Relaxed surfaces of CrS (P63/mmc)

Miller indices refer to the conventional cell with roughly a = 3.5 Å, c = 5.8 Å. A slab's termination, or an adsorbate's site, needn't be the most stable one. Unless it was free, the lattice is the bulk crystal's, which may come from another functional.

A (11-20) slab (16 Cr and 16 S atoms), relaxed in r2SCAN:
32
Lattice="5.9415 0 0 0 6.06 0 0 0 26.6932" pbc="T T F"
S 4.455 1.223 7.134
S 1.486 4.837 7.134
Cr 0 3.03 7.604
Cr 2.971 3.03 7.605
Cr 0 0 8.759
Cr 2.971 0 8.76
S 1.485 1.894 8.998
S 4.456 4.165 8.998
S 4.456 1.003 10.682
S 1.486 5.057 10.682
Cr 0 3.03 10.776
Cr 2.971 3.03 10.777
Cr 0 0 12.417
Cr 2.971 0 12.417
S 1.485 2.006 12.485
S 4.456 4.054 12.485
S 4.456 1.024 14.208
S 1.485 5.036 14.208
Cr 0 3.03 14.277
Cr 2.971 3.03 14.276
Cr 0 0 15.918
Cr 2.971 0 15.916
S 1.486 2.027 16.012
S 4.456 4.033 16.012
S 4.456 1.135 17.695
S 1.485 4.924 17.695
Cr 0 3.03 17.935
Cr 2.971 3.03 17.934
Cr 0 0 19.089
Cr 2.971 0 19.088
S 1.486 1.807 19.559
S 4.455 4.253 19.559

A (10-12) slab (24 Cr and 24 S atoms), relaxed in r2SCAN:
48
Lattice="7.0958 0 0 0 8.4867 0 0 0 25.575" pbc="T T F"
S 0.043 0.319 7.224
S 3.591 0.319 7.224
Cr 1.819 1.951 7.54
Cr 5.367 1.951 7.54
Cr 3.514 6.281 7.645
Cr 7.062 6.281 7.645
S 0.075 3.795 7.705
S 3.623 3.795 7.705
S 1.78 6.632 9.319
S 5.327 6.632 9.319
Cr 1.837 4.076 9.515
Cr 5.384 4.076 9.515
Cr 3.511 8.397 9.601
Cr 7.059 8.397 9.601
S 1.784 1.629 10.078
S 5.332 1.629 10.078
S 0.012 4.383 11.331
S 3.56 4.383 11.331
Cr 1.827 6.12 11.731
Cr 5.375 6.12 11.731
Cr 3.525 1.916 11.79
Cr 7.073 1.916 11.79
S 0.004 7.902 12.054
S 3.551 7.902 12.054
S 1.77 2.245 13.521
S 5.318 2.245 13.521
Cr 3.495 4.028 13.844
Cr 7.043 4.028 13.844
Cr 1.797 8.232 13.785
Cr 5.345 8.232 13.785
S 1.762 5.764 14.244
S 5.309 5.764 14.244
S 3.538 0.032 15.497
S 7.086 0.032 15.497
Cr 1.811 1.75 15.974
Cr 5.359 1.75 15.974
Cr 3.485 6.071 16.06
Cr 7.033 6.071 16.06
S 3.542 3.515 16.256
S 7.09 3.515 16.256
Cr 1.807 3.866 17.93
Cr 5.355 3.866 17.93
S 1.699 6.352 17.87
S 5.247 6.352 17.87
Cr 3.503 8.197 18.035
Cr 7.051 8.197 18.035
S 1.731 1.342 18.351
S 5.279 1.342 18.351

A (10-10) slab (16 Cr and 16 S atoms), relaxed in r2SCAN:
32
Lattice="5.9415 0 0 0 7.0958 0 0 0 25.4162" pbc="T T F"
S 1.485 3.487 7.041
S 1.485 7.035 7.041
Cr 0.082 1.709 8.062
Cr 2.888 1.709 8.062
Cr 0.082 5.257 8.062
Cr 2.888 5.257 8.062
S 4.456 3.5 8.88
S 4.456 7.047 8.88
S 1.485 1.761 10.242
S 1.485 5.309 10.242
Cr 2.979 0.023 11.148
Cr 5.933 0.023 11.148
Cr 2.979 3.571 11.148
Cr 5.933 3.571 11.148
S 4.456 1.777 12.102
S 4.456 5.325 12.102
S 1.485 3.545 13.314
S 1.485 7.093 13.314
Cr 0.008 1.751 14.268
Cr 2.963 1.751 14.268
Cr 0.008 5.299 14.268
Cr 2.963 5.299 14.268
S 4.456 0.013 15.174
S 4.456 3.561 15.174
S 1.485 1.822 16.536
S 1.485 5.37 16.536
Cr 3.053 0.065 17.354
Cr 5.859 0.065 17.354
Cr 3.053 3.613 17.354
Cr 5.859 3.613 17.354
S 4.456 1.835 18.375
S 4.456 5.383 18.375

A (21-30) slab (24 Cr and 24 S atoms), relaxed in r2SCAN:
48
Lattice="5.9415 0 0 0 9.3313 0 0 0 27.6976" pbc="T T F"
S 4.456 1.877 7.225
S 1.486 7.553 7.774
Cr 2.985 0.091 7.9
Cr 5.929 0.091 7.899
S 4.456 5.233 8.212
Cr 3.072 3.272 8.752
Cr 5.841 3.271 8.75
S 1.486 1.466 9.103
S 4.457 8.562 9.535
Cr 0.015 6.625 9.599
Cr 2.957 6.626 9.6
S 1.485 4.637 10.06
S 4.457 2.586 10.74
Cr 0.006 0.609 11.133
Cr 2.97 0.609 11.134
S 1.488 7.926 11.271
S 4.459 5.934 11.64
Cr 0.013 3.994 12.075
Cr 2.96 3.995 12.074
S 1.487 1.966 12.601
S 4.459 9.247 12.972
Cr 0.001 7.215 13.21
Cr 2.97 7.217 13.209
S 1.485 5.251 13.601
S 4.456 3.238 14.097
Cr 2.971 1.273 14.488
Cr 5.941 1.275 14.487
S 1.482 8.574 14.726
S 4.454 6.523 15.097
Cr 2.981 4.494 15.624
Cr 5.929 4.496 15.623
S 1.482 2.555 16.058
S 4.454 0.564 16.427
Cr 2.971 7.88 16.563
Cr 5.936 7.88 16.565
S 1.484 5.904 16.957
S 4.456 3.852 17.638
Cr 2.984 1.864 18.097
Cr 5.927 1.864 18.099
S 1.484 9.259 18.162
S 4.455 7.023 18.594
Cr 0.1 5.218 18.948
Cr 2.869 5.218 18.945
S 1.486 3.257 19.485
Cr 0.013 8.398 19.799
Cr 2.957 8.399 19.797
S 4.455 0.937 19.923
S 1.486 6.613 20.472
